Relaxed surfaces of CuAu3Zr2In2 (P-4m2)

Miller indices refer to the conventional cell with roughly a = 4.7 Å, c = 6.7 Å. A slab's termination, or an adsorbate's site, needn't be the most stable one. Unless it was free, the lattice is the bulk crystal's, which may come from another functional.

A (112) slab (9 Au, 3 Cu, 6 In and 6 Zr atoms), relaxed in RPBE:
24
Lattice="6.784 0 0 0 9.6233 0 0 0 19.8979" pbc="T T F"
In 5.021 9.604 7.139
In 5.04 4.872 7.233
Au 0.291 7.25 7.2
Cu 3.155 7.236 7.413
Au 3.343 2.431 7.455
Au 6.714 2.451 7.687
Zr 1.706 0.04 7.837
Zr 1.651 4.82 7.91
Zr 5.172 7.227 9.416
Au 3.645 0.029 9.949
Au 6.59 0.029 9.949
Au 3.707 4.841 9.949
Cu 6.546 4.841 9.949
In 1.758 7.22 9.908
In 1.758 2.462 9.99
Zr 5.172 2.455 10.482
Zr 1.651 4.862 11.988
Zr 1.706 0.019 12.06
Au 6.714 7.231 12.211
Au 3.343 7.251 12.442
Cu 3.155 2.446 12.485
Au 0.291 2.432 12.697
In 5.04 4.81 12.665
In 5.021 0.078 12.759

A (112) slab with H added as an adsorbate (9 Au, 3 Cu, 1 H, 6 In and 6 Zr atoms), relaxed in RPBE with the first 16 atoms held:
25
Lattice="6.784 0 0 0 9.6233 0 0 0 19.8979" pbc="T T F"
In 5.021 9.604 5.889
In 5.04 4.872 5.983
Au 0.291 7.25 5.95
Au 3.343 2.431 6.205
Cu 3.155 7.236 6.163
Au 6.714 2.451 6.437
Zr 1.706 0.04 6.587
Zr 1.651 4.82 6.66
Zr 5.172 7.227 8.166
Au 3.645 0.029 8.699
Au 6.59 0.029 8.699
In 1.758 2.462 8.74
Au 3.707 4.841 8.699
Cu 6.546 4.841 8.699
In 1.758 7.22 8.658
Zr 5.172 2.455 9.232
Zr 1.657 4.835 10.697
Zr 1.736 0.033 10.879
Au 0.005 7.201 10.99
Cu 3.293 2.289 11.317
Au 3.251 7.21 11.257
Au 0.147 2.4 11.381
In 5.003 4.839 11.426
In 5.06 9.559 11.49
H 2.199 1.413 12.316

A (112) slab with H added as an adsorbate (9 Au, 3 Cu, 1 H, 6 In and 6 Zr atoms), relaxed in RPBE with the first 16 atoms held:
25
Lattice="6.784 0 0 0 9.6233 0 0 0 19.8979" pbc="T T F"
In 5.021 9.604 5.889
In 5.04 4.872 5.983
Au 0.291 7.25 5.95
Au 3.343 2.431 6.205
Cu 3.155 7.236 6.163
Au 6.714 2.451 6.437
Zr 1.706 0.04 6.587
Zr 1.651 4.82 6.66
Zr 5.172 7.227 8.166
Au 3.645 0.029 8.699
Au 6.59 0.029 8.699
In 1.758 2.462 8.74
Au 3.707 4.841 8.699
Cu 6.546 4.841 8.699
In 1.758 7.22 8.658
Zr 5.172 2.455 9.232
Zr 1.695 0.068 10.81
Zr 1.669 4.842 10.79
Au 6.765 7.223 10.985
Cu 3.195 2.424 11.213
In 5.18 4.8 11.348
Au 0.293 2.427 11.525
Au 3.104 7.393 11.498
In 5.001 9.621 11.486
H 3.204 5.59 12.039
